Relaxed structures from a DFT study of anatase TiO2 with 2 Ga for Ti and 1 O vacancy in 12 formula units; lowest arrangement found, stress-free

They can include metastable forms, forms that only their symmetry keeps from distorting, and reference structures, such as a clean host or a free molecule. Many lattices were held, and may come from another functional. Learned potentials proposed many of the starting structures, and made any amorphous part.

A crystal, started in the anatase structure (Ga2Ti10O23), loosely relaxed in PBEsol with the lattice free:
{"group": "P-1", "cell": {"a": 7.438, "b": 7.764, "c": 7.776, "alpha": 95.56, "beta": 103.72, "gamma": 104.08}, "sites": [["Ga", "2i", 0.0685, 0.3681, 0.9114], ["O", "1g", 0, 0.5, 0.5], ["O", "2i", 0.0293, 0.8094, 0.312], ["O", "2i", 0.0375, 0.1576, 0.0094], ["O", "2i", 0.1644, 0.2335, 0.4141], ["O", "2i", 0.1672, 0.5709, 0.1044], ["O", "2i", 0.1687, 0.927, 0.744], ["O", "2i", 0.3331, 0.079, 0.2517], ["O", "2i", 0.3345, 0.4302, 0.9124], ["O", "2i", 0.3398, 0.7629, 0.5875], ["O", "2i", 0.4574, 0.8346, 0.0009], ["O", "2i", 0.4634, 0.1732, 0.6714], ["O", "2i", 0.4649, 0.5003, 0.3397], ["Ti", "2i", 0.0639, 0.0394, 0.2044], ["Ti", "2i", 0.0696, 0.7416, 0.5302], ["Ti", "2i", 0.4413, 0.295, 0.4619], ["Ti", "2i", 0.4414, 0.6254, 0.1294], ["Ti", "2i", 0.4449, 0.9669, 0.7981]]}

A crystal, started in the anatase structure (Ga2Ti10O23), relaxed in PBEsol with the lattice free:
{"group": "C2/m", "cell": {"a": 10.611, "b": 11.074, "c": 7.629, "beta": 112.36}, "sites": [["Ga", "4i", 0.1307, 0.5, 0.1614], ["O", "2d", 0, 0.5, 0.5], ["O", "4i", 0.066, 0.5, 0.8933], ["O", "4i", 0.1584, 0, 0.202], ["O", "4i", 0.1653, 0, 0.7416], ["O", "8j", 0.0776, 0.1619, 0.4171], ["O", "8j", 0.081, 0.1801, 0.9182], ["O", "8j", 0.1693, 0.3396, 0.2376], ["O", "8j", 0.1797, 0.3302, 0.7163], ["Ti", "4i", 0.1445, 0.5, 0.7204], ["Ti", "8j", 0.1176, 0.1746, 0.1885], ["Ti", "8j", 0.122, 0.166, 0.6874]]}

A crystal, started in the anatase structure (Ga2Ti10O23), relaxed in r2SCAN+rVV10 with the lattice free:
{"group": "C2/m", "cell": {"a": 10.608, "b": 11.063, "c": 7.61, "beta": 112.4}, "sites": [["Ga", "4i", 0.1297, 0.5, 0.1627], ["O", "2d", 0, 0.5, 0.5], ["O", "4i", 0.067, 0.5, 0.8947], ["O", "4i", 0.1573, 0, 0.1984], ["O", "4i", 0.1661, 0, 0.747], ["O", "8j", 0.0773, 0.1598, 0.4171], ["O", "8j", 0.0815, 0.1825, 0.9186], ["O", "8j", 0.1687, 0.3407, 0.2414], ["O", "8j", 0.18, 0.3301, 0.7146], ["Ti", "4i", 0.1449, 0.5, 0.7209], ["Ti", "8j", 0.1177, 0.1751, 0.1892], ["Ti", "8j", 0.1229, 0.1653, 0.6879]]}

A crystal, started in the anatase structure (Ga2Ti10O23), relaxed in LDA with the lattice free:
{"group": "C2/m", "cell": {"a": 10.549, "b": 10.967, "c": 7.55, "beta": 112.49}, "sites": [["Ga", "4i", 0.1299, 0.5, 0.1631], ["O", "2d", 0, 0.5, 0.5], ["O", "4i", 0.0665, 0.5, 0.8944], ["O", "4i", 0.1574, 0, 0.2007], ["O", "4i", 0.1662, 0, 0.7481], ["O", "8j", 0.0775, 0.1603, 0.4174], ["O", "8j", 0.0812, 0.182, 0.9187], ["O", "8j", 0.1697, 0.3403, 0.2422], ["O", "8j", 0.1801, 0.33, 0.7165], ["Ti", "4i", 0.1452, 0.5, 0.7213], ["Ti", "8j", 0.1176, 0.1748, 0.1896], ["Ti", "8j", 0.1224, 0.1655, 0.6886]]}
